Relaxed structures from a DFT study of these cases:
- BaO (Fm-3m)
- rock-salt BaO; stress-free
- wurtzite BaO; stress-free

They can include metastable forms, forms that only their symmetry keeps from distorting, and reference structures, such as a clean host or a free molecule. Many lattices were held, and may come from another functional. Learned potentials proposed many of the starting structures, and made any amorphous part.

A crystal, started in the wurtzite structure (BaO), relaxed in PBEsol with the lattice free:
{"group": "P6_3/mmc", "cell": {"a": 4.493, "c": 5.524}, "sites": [["Ba", "2d", "1/3", "2/3", 0.75], ["O", "2c", "1/3", "2/3", 0.25]]}

A crystal, started in the wurtzite structure (BaO), loosely relaxed in r2SCAN+rVV10 with the lattice free:
{"group": "Cmcm", "cell": {"a": 4.521, "b": 7.833, "c": 5.555}, "sites": [["Ba", "4c", 0, 0.3334, 0.75], ["O", "4c", 0, 0.3333, 0.25]]}

A crystal, started in the wurtzite structure (BaO), loosely relaxed in LDA with the lattice free:
{"group": "P6_3/mmc", "cell": {"a": 4.453, "c": 5.464}, "sites": [["Ba", "2d", "1/3", "2/3", 0.75], ["O", "2c", "1/3", "2/3", 0.25]]}
